Relaxed structures from a DFT study of EtSH adsorbed on β-Si3N4(0001) with 6.0 OH and 6.0 NH per nm²

They can include metastable forms and reference structures, such as a clean host or a free molecule. Learned potentials proposed many of the starting structures, and made any amorphous part.

A slab (C2H42N60O9SSi45), relaxed in r2SCAN+rVV10 with the first 60 atoms held:
159
Lattice="13.1581 0 0 -6.5791 11.3953 0 0 0 29" pbc="T T F"
H 10.907 0.976 5
H 6.859 1.361 5
H 1.971 1.461 5
H 4.328 4.775 5
H 0.28 5.159 5
H 8.55 5.26 5
H -2.251 8.573 5
H 6.859 8.957 5
H 1.971 9.058 5
H 4.546 1.866 5.36
H -0.657 2.727 5.36
H 9.268 3.005 5.359
H -2.033 5.664 5.36
H 5.922 6.525 5.36
H 2.689 6.803 5.359
H 4.546 9.463 5.36
H -0.657 10.323 5.36
H -3.89 10.602 5.359
N 8.772 0 6.197
Si 10.487 0.212 6.197
Si 7.731 1.379 6.197
Si 1.52 2.207 6.197
N -0.203 2.392 6.197
N 4.609 2.426 6.197
N 8.752 2.779 6.197
N 2.193 3.798 6.197
Si 3.908 4.011 6.197
Si 1.152 5.177 6.197
Si 8.099 6.006 6.197
N -1.97 6.225 6.197
N 6.376 6.191 6.197
N 2.173 6.577 6.197
N -4.386 7.597 6.197
Si -2.672 7.809 6.197
Si 7.731 8.975 6.197
Si 1.52 9.804 6.197
N -0.203 9.989 6.197
N 4.609 10.023 6.197
N -4.406 10.375 6.197
N 4.386 0 7.649
N 10.985 1.02 7.649
N 1.97 1.372 7.649
N 6.782 1.406 7.649
Si 5.059 1.591 7.649
Si -1.152 2.42 7.649
Si 9.251 3.586 7.649
N -2.193 3.799 7.649
N 4.406 4.818 7.649
N 0.203 5.205 7.649
N 8.549 5.171 7.649
Si -1.52 5.389 7.649
Si 5.427 6.218 7.649
Si 2.672 7.384 7.649
N 4.386 7.597 7.649
N -2.173 8.617 7.649
N 1.97 8.969 7.649
N 6.782 9.003 7.649
Si 5.059 9.188 7.649
Si -1.152 10.017 7.649
Si -3.908 11.183 7.649
N 8.771 0 9.121
Si 10.492 0.198 9.098
Si 7.739 1.39 9.098
Si 1.507 2.211 9.1
N -0.22 2.394 9.102
N 4.613 2.409 9.1
N 8.766 2.79 9.1
N 2.193 3.801 9.113
Si 3.913 3.998 9.097
Si 1.161 5.19 9.096
Si 8.084 6.007 9.099
N -1.968 6.205 9.098
N 6.359 6.195 9.099
N 2.186 6.591 9.1
N -4.385 7.596 9.12
Si -2.665 7.795 9.098
Si 7.74 8.986 9.098
Si 1.503 9.806 9.099
N -0.223 9.996 9.102
N 4.613 10.005 9.1
N -4.396 10.39 9.1
N 6.798 1.428 10.55
N 4.417 4.796 10.545
N 0.217 5.228 10.545
N 8.523 5.171 10.549
N -2.161 8.59 10.55
N 6.795 9.005 10.544
N 10.994 0.992 10.551
N 1.952 1.385 10.553
Si 5.076 1.588 10.564
Si -1.161 2.399 10.568
Si 9.247 3.602 10.563
Si -1.503 5.383 10.56
Si 5.415 6.205 10.562
Si 2.663 7.404 10.564
N 1.94 8.973 10.551
Si 5.079 9.182 10.563
Si -1.171 10.005 10.565
Si -3.922 11.203 10.567
N 4.382 0.002 10.668
N -2.19 3.793 10.664
N 4.384 7.596 10.664
N -4.435 10.33 11.944
Si 10.467 0.218 12.017
Si 7.731 1.36 12.015
Si 1.541 2.216 12.022
N -0.166 2.403 11.981
N 4.573 2.451 11.971
N 8.76 2.732 11.969
Si 3.887 4.025 12.01
Si 1.15 5.16 12.01
Si 8.115 6.011 12.018
N -2.019 6.237 11.962
N 6.411 6.212 11.97
N 2.172 6.538 11.972
Si -2.692 7.817 12.014
Si 7.726 8.952 12.013
Si 1.534 9.813 12.018
N -0.172 10.016 11.973
N 4.568 10.041 11.967
N 8.768 -0.001 12.147
N 2.191 3.806 12.115
N 8.77 7.593 12.151
H 4.098 1.834 12.63
H 9.53 2.638 12.631
H -0.468 3.122 12.639
H -2.481 5.616 12.626
H 2.942 6.441 12.633
H 6.108 6.927 12.631
H 4.123 9.418 12.641
H -0.472 10.736 12.63
H -3.8 10.405 12.733
H 11.837 1.398 13.247
H 6.013 1.964 13.22
H 8.448 4.231 13.249
H 5.255 5.201 13.25
H -0.561 5.75 13.242
H 1.865 8.035 13.25
H -1.288 8.983 13.207
O 10.92 1.087 13.322
O 6.746 1.332 13.318
O 4.337 4.893 13.317
O 0.168 5.112 13.313
O 8.637 5.18 13.322
O -2.195 8.65 13.326
O 6.752 8.888 13.323
O 2.051 8.985 13.326
H 6.054 9.56 13.298
O 2.126 1.493 13.354
H 1.844 0.628 13.691
H -2.176 11.285 14.075
H -3.727 9.381 15.035
C -2.349 11.318 15.155
H 4.136 0.976 15.429
S -3.998 10.615 15.495
H -0.268 11.111 15.648
H -1.165 9.582 15.657
C -1.22 10.642 15.908
H -1.368 10.724 16.985

A slab (C2H42N60O9SSi45), relaxed in r2SCAN+rVV10 with the first 60 atoms held:
159
Lattice="13.1581 0 0 -6.5791 11.3953 0 0 0 29" pbc="T T F"
H 10.907 0.976 5
H 6.859 1.361 5
H 1.971 1.461 5
H 4.328 4.775 5
H 0.28 5.159 5
H 8.55 5.26 5
H -2.251 8.573 5
H 6.859 8.957 5
H 1.971 9.058 5
H 4.546 1.866 5.36
H -0.657 2.727 5.36
H 9.268 3.005 5.359
H -2.033 5.664 5.36
H 5.922 6.525 5.36
H 2.689 6.803 5.359
H 4.546 9.463 5.36
H -0.657 10.323 5.36
H -3.89 10.602 5.359
N 8.772 0 6.197
Si 10.487 0.212 6.197
Si 7.731 1.379 6.197
Si 1.52 2.207 6.197
N -0.203 2.392 6.197
N 4.609 2.426 6.197
N 8.752 2.779 6.197
N 2.193 3.798 6.197
Si 3.908 4.011 6.197
Si 1.152 5.177 6.197
Si 8.099 6.006 6.197
N -1.97 6.225 6.197
N 6.376 6.191 6.197
N 2.173 6.577 6.197
N -4.386 7.597 6.197
Si -2.672 7.809 6.197
Si 7.731 8.975 6.197
Si 1.52 9.804 6.197
N -0.203 9.989 6.197
N 4.609 10.023 6.197
N -4.406 10.375 6.197
N 4.386 0 7.649
N 10.985 1.02 7.649
N 1.97 1.372 7.649
N 6.782 1.406 7.649
Si 5.059 1.591 7.649
Si -1.152 2.42 7.649
Si 9.251 3.586 7.649
N -2.193 3.799 7.649
N 4.406 4.818 7.649
N 0.203 5.205 7.649
N 8.549 5.171 7.649
Si -1.52 5.389 7.649
Si 5.427 6.218 7.649
Si 2.672 7.384 7.649
N 4.386 7.597 7.649
N -2.173 8.617 7.649
N 1.97 8.969 7.649
N 6.782 9.003 7.649
Si 5.059 9.188 7.649
Si -1.152 10.017 7.649
Si -3.908 11.183 7.649
N 8.772 -0.001 9.119
Si 10.492 0.197 9.098
Si 7.739 1.39 9.099
Si 1.505 2.209 9.099
N -0.22 2.397 9.097
N 4.616 2.409 9.101
N 8.763 2.791 9.098
N 2.193 3.798 9.12
Si 3.914 3.996 9.1
Si 1.162 5.19 9.098
Si 8.082 6.009 9.098
N -1.966 6.208 9.097
N 6.356 6.196 9.101
N 2.187 6.591 9.101
N -4.387 7.598 9.121
Si -2.666 7.796 9.099
Si 7.74 8.989 9.1
Si 1.504 9.806 9.099
N -0.221 9.993 9.101
N 4.615 10.004 9.101
N -4.393 10.389 9.101
N 10.997 0.992 10.548
N 0.221 5.229 10.548
N 8.518 5.175 10.549
N 1.937 1.376 10.553
N 6.803 1.428 10.554
Si 5.081 1.588 10.567
Si -1.169 2.406 10.556
Si 9.244 3.608 10.557
N 10.963 3.798 10.646
N 4.413 4.79 10.553
Si -1.5 5.382 10.556
Si 5.412 6.2 10.566
Si 2.664 7.405 10.565
N -2.161 8.589 10.553
N 1.939 8.974 10.553
N 6.805 9.03 10.555
Si 5.082 9.184 10.566
Si -1.166 10.003 10.564
Si -3.911 11.205 10.563
N 4.387 0.002 10.651
N 4.386 7.597 10.664
Si 10.473 0.221 12.016
Si 7.741 1.365 12.017
Si 1.523 2.222 12.016
N -0.178 2.437 11.959
N 4.568 2.441 11.971
N 8.769 2.737 11.963
Si 3.888 4.012 12.022
Si 1.15 5.16 12.017
Si 8.114 6.015 12.017
N -2.019 6.227 11.96
N 6.411 6.219 11.971
N 2.179 6.534 11.971
Si -2.684 7.806 12.015
Si 7.742 8.961 12.021
Si 1.53 9.819 12.019
N -0.174 10.023 11.973
N 4.571 10.039 11.973
N -4.385 10.333 11.974
N 8.776 0.001 12.142
N 2.188 3.799 12.149
N -4.384 7.595 12.148
H 9.539 2.648 12.627
H -0.485 3.149 12.621
H -2.482 5.605 12.623
H 2.95 6.437 12.632
H 6.103 6.928 12.635
H 4.102 9.419 12.633
H -3.612 10.272 12.642
H -0.508 10.716 12.646
H 4.168 1.809 12.668
H 1.854 0.421 13.192
H 11.849 1.408 13.236
H 8.447 4.235 13.248
H -0.562 5.764 13.239
H 1.865 8.037 13.245
H -1.318 9.006 13.239
H 6.031 9.565 13.245
O 10.934 1.091 13.318
O 6.801 1.342 13.346
O 1.984 1.375 13.328
H 6.067 1.973 13.317
O 4.341 4.887 13.323
O 0.166 5.127 13.319
H 5.261 5.189 13.258
O 8.637 5.184 13.32
O -2.209 8.632 13.335
O 6.763 8.932 13.328
O 2.05 8.987 13.324
S 4.41 0.216 14.9
H -3.643 9.721 15.101
H -1.161 10.803 15.275
H -4.407 11.273 15.481
C -3.526 10.653 15.654
C -3.328 10.396 17.135
H -2.44 9.786 17.31
H -4.188 9.858 17.538
H -3.213 11.33 17.685

A slab (C2H42N60O9SSi45), relaxed in r2SCAN+rVV10 with the first 60 atoms held:
159
Lattice="13.1581 0 0 -6.5791 11.3953 0 0 0 29" pbc="T T F"
H 10.907 0.976 5
H 6.859 1.361 5
H 1.971 1.461 5
H 4.328 4.775 5
H 0.28 5.159 5
H 8.55 5.26 5
H -2.251 8.573 5
H 6.859 8.957 5
H 1.971 9.058 5
H 4.546 1.866 5.36
H -0.657 2.727 5.36
H 9.268 3.005 5.359
H -2.033 5.664 5.36
H 5.922 6.525 5.36
H 2.689 6.803 5.359
H 4.546 9.463 5.36
H -0.657 10.323 5.36
H -3.89 10.602 5.359
N 8.772 0 6.197
Si 10.487 0.212 6.197
Si 7.731 1.379 6.197
Si 1.52 2.207 6.197
N -0.203 2.392 6.197
N 4.609 2.426 6.197
N 8.752 2.779 6.197
N 2.193 3.798 6.197
Si 3.908 4.011 6.197
Si 1.152 5.177 6.197
Si 8.099 6.006 6.197
N -1.97 6.225 6.197
N 6.376 6.191 6.197
N 2.173 6.577 6.197
N -4.386 7.597 6.197
Si -2.672 7.809 6.197
Si 7.731 8.975 6.197
Si 1.52 9.804 6.197
N -0.203 9.989 6.197
N 4.609 10.023 6.197
N -4.406 10.375 6.197
N 4.386 0 7.649
N 10.985 1.02 7.649
N 1.97 1.372 7.649
N 6.782 1.406 7.649
Si 5.059 1.591 7.649
Si -1.152 2.42 7.649
Si 9.251 3.586 7.649
N -2.193 3.799 7.649
N 4.406 4.818 7.649
N 0.203 5.205 7.649
N 8.549 5.171 7.649
Si -1.52 5.389 7.649
Si 5.427 6.218 7.649
Si 2.672 7.384 7.649
N 4.386 7.597 7.649
N -2.173 8.617 7.649
N 1.97 8.969 7.649
N 6.782 9.003 7.649
Si 5.059 9.188 7.649
Si -1.152 10.017 7.649
Si -3.908 11.183 7.649
N 8.771 0 9.122
Si 10.493 0.196 9.098
Si 7.739 1.391 9.099
Si 1.504 2.208 9.096
N -0.221 2.393 9.1
N 4.614 2.412 9.104
N 8.768 2.788 9.098
N 2.189 3.796 9.111
Si 3.907 3.999 9.099
Si 1.16 5.188 9.096
Si 8.087 6.009 9.095
N -1.964 6.21 9.098
N 6.36 6.189 9.099
N 2.184 6.59 9.099
N -4.385 7.599 9.121
Si -2.665 7.798 9.099
Si 7.739 8.989 9.101
Si 1.504 9.806 9.098
N -0.221 9.999 9.101
N 4.614 10.002 9.102
N -4.39 10.387 9.1
N 1.942 1.371 10.545
N 4.392 4.801 10.549
N 0.218 5.226 10.544
N 8.554 5.181 10.536
N 10.995 0.991 10.55
N 6.801 1.438 10.555
Si 5.079 1.601 10.575
Si -1.162 2.4 10.563
Si 9.255 3.606 10.554
Si -1.499 5.387 10.56
Si 5.417 6.193 10.566
Si 2.666 7.4 10.563
N -2.16 8.597 10.55
N 1.943 8.973 10.55
N 6.8 9.024 10.553
Si 5.08 9.174 10.566
Si -1.164 10.01 10.565
Si -3.913 11.197 10.565
N 4.387 0.01 10.673
N -2.185 3.796 10.661
N 4.385 7.59 10.662
N 6.445 6.184 11.925
Si 10.474 0.216 12.016
Si 7.737 1.365 12.019
Si 1.534 2.212 12.008
N -0.171 2.407 11.974
N 4.58 2.465 11.994
N 8.775 2.737 11.97
Si 3.884 4.039 12.023
Si 1.149 5.153 12.009
Si 8.128 6.015 12.001
N -2.002 6.246 11.969
N 2.169 6.533 11.97
Si -2.68 7.823 12.019
Si 7.725 8.943 12.025
Si 1.538 9.816 12.015
N -0.165 10.023 11.97
N 4.568 10.034 11.972
N -4.4 10.32 11.966
N 8.775 0.003 12.146
N 2.183 3.791 12.112
N -4.375 7.594 12.159
H 4.093 1.84 12.639
H 9.565 2.611 12.605
H -0.469 3.129 12.63
H -2.469 5.625 12.63
H 2.933 6.449 12.64
H 4.106 9.413 12.635
H -3.633 10.235 12.632
H -0.469 10.736 12.633
H 5.988 6.524 12.762
H 8.525 4.195 13.111
H 1.88 0.437 13.242
H 11.846 1.402 13.238
H 6.025 1.971 13.233
H -0.552 5.751 13.249
H 1.864 8.035 13.238
H -1.304 9.001 13.249
H 6.03 9.569 13.248
O 10.93 1.087 13.319
O 6.76 1.341 13.325
O 2.069 1.387 13.312
O 4.269 4.983 13.289
O 0.171 5.106 13.317
O 8.657 5.149 13.29
O -2.219 8.686 13.326
O 6.764 8.942 13.343
O 2.057 8.983 13.32
H 4.902 4.712 13.995
H 7.312 4.702 14.949
H 5.662 6.91 14.917
H 8.117 6.999 15.422
S 6.2 4.683 15.707
C 6.06 6.504 15.849
C 7.377 7.163 16.207
H 7.236 8.24 16.308
H 5.306 6.66 16.621
H 7.771 6.766 17.144

A slab (C2H42N60O9SSi45), relaxed in r2SCAN+rVV10 with the first 60 atoms held:
159
Lattice="13.1581 0 0 -6.5791 11.3953 0 0 0 29" pbc="T T F"
H 10.907 0.976 5
H 6.859 1.361 5
H 1.971 1.461 5
H 4.328 4.775 5
H 0.28 5.159 5
H 8.55 5.26 5
H -2.251 8.573 5
H 6.859 8.957 5
H 1.971 9.058 5
H 4.546 1.866 5.36
H -0.657 2.727 5.36
H 9.268 3.005 5.359
H -2.033 5.664 5.36
H 5.922 6.525 5.36
H 2.689 6.803 5.359
H 4.546 9.463 5.36
H -0.657 10.323 5.36
H -3.89 10.602 5.359
N 8.772 0 6.197
Si 10.487 0.212 6.197
Si 7.731 1.379 6.197
Si 1.52 2.207 6.197
N -0.203 2.392 6.197
N 4.609 2.426 6.197
N 8.752 2.779 6.197
N 2.193 3.798 6.197
Si 3.908 4.011 6.197
Si 1.152 5.177 6.197
Si 8.099 6.006 6.197
N -1.97 6.225 6.197
N 6.376 6.191 6.197
N 2.173 6.577 6.197
N -4.386 7.597 6.197
Si -2.672 7.809 6.197
Si 7.731 8.975 6.197
Si 1.52 9.804 6.197
N -0.203 9.989 6.197
N 4.609 10.023 6.197
N -4.406 10.375 6.197
N 4.386 0 7.649
N 10.985 1.02 7.649
N 1.97 1.372 7.649
N 6.782 1.406 7.649
Si 5.059 1.591 7.649
Si -1.152 2.42 7.649
Si 9.251 3.586 7.649
N -2.193 3.799 7.649
N 4.406 4.818 7.649
N 0.203 5.205 7.649
N 8.549 5.171 7.649
Si -1.52 5.389 7.649
Si 5.427 6.218 7.649
Si 2.672 7.384 7.649
N 4.386 7.597 7.649
N -2.173 8.617 7.649
N 1.97 8.969 7.649
N 6.782 9.003 7.649
Si 5.059 9.188 7.649
Si -1.152 10.017 7.649
Si -3.908 11.183 7.649
Si 10.493 0.198 9.097
Si 7.74 1.387 9.1
Si 1.504 2.208 9.099
N -0.222 2.4 9.099
N 4.616 2.411 9.099
N 8.763 2.792 9.102
N 2.191 3.798 9.12
Si 3.911 3.998 9.096
Si 1.16 5.189 9.098
Si 8.083 6.008 9.098
N -1.968 6.206 9.1
N 6.358 6.197 9.1
N 2.185 6.589 9.099
N -4.386 7.598 9.121
Si -2.666 7.796 9.098
Si 7.741 8.99 9.099
Si 1.505 9.806 9.096
N -0.22 9.993 9.099
N 4.615 10.006 9.1
N -4.391 10.39 9.102
N 2.195 11.394 9.114
N 10.997 0.996 10.546
N 4.401 4.808 10.541
N 0.216 5.228 10.549
N -2.163 8.592 10.549
N 1.944 8.971 10.545
N 1.941 1.376 10.552
N 6.802 1.416 10.553
Si 5.082 1.594 10.566
Si -1.165 2.407 10.563
Si 9.236 3.603 10.569
N 8.52 5.176 10.551
Si -1.506 5.384 10.563
Si 5.412 6.206 10.562
Si 2.665 7.402 10.561
N 6.801 9.029 10.552
Si 5.08 9.186 10.564
Si -1.163 10.004 10.562
Si -3.909 11.205 10.566
N 4.39 0.003 10.665
N 10.958 3.797 10.667
N 4.386 7.6 10.663
N 4.578 2.475 11.94
Si 10.47 0.223 12.01
Si 7.723 1.356 12.025
Si 1.541 2.222 12.018
N -0.166 2.425 11.966
N 8.74 2.74 11.983
Si 3.887 4.028 12.006
Si 1.146 5.163 12.017
Si 8.112 6.02 12.017
N -2.016 6.241 11.969
N 6.41 6.218 11.967
N 2.173 6.538 11.969
Si -2.689 7.819 12.015
Si 7.733 8.961 12.019
Si 1.541 9.815 12.009
N -0.165 10.008 11.969
N 4.574 10.044 11.972
N -4.396 10.336 11.975
N 2.188 3.806 12.149
N -4.386 7.601 12.146
N 2.198 11.394 12.118
H 9.515 2.641 12.639
H -0.473 3.137 12.628
H -2.484 5.621 12.63
H 2.945 6.44 12.63
H 6.097 6.92 12.637
H 4.103 9.424 12.632
H -3.624 10.242 12.635
H -0.463 10.73 12.626
H 4.324 1.881 12.724
H 1.869 0.437 13.231
H 11.838 1.409 13.238
H 8.446 4.242 13.243
H -0.564 5.763 13.243
H 1.877 8.041 13.245
H -1.309 9.001 13.229
H 6.022 9.56 13.242
O 10.922 1.097 13.314
O 2.031 1.39 13.334
O 4.319 4.91 13.315
O 0.165 5.127 13.321
H 5.249 5.181 13.283
O 8.637 5.192 13.322
O -2.223 8.684 13.32
O 6.753 8.926 13.324
O 2.067 8.99 13.317
O 6.795 1.214 13.352
H 6.214 1.914 13.703
H -1.748 11.264 14.519
H 3.652 2.675 15.114
H 3.283 0.133 15.33
S 4.945 2.689 15.484
C -2.234 11.344 15.493
H -2.128 10.384 16.002
C 4.967 1.063 16.312
H 6.027 0.874 16.494
H 4.478 1.163 17.281
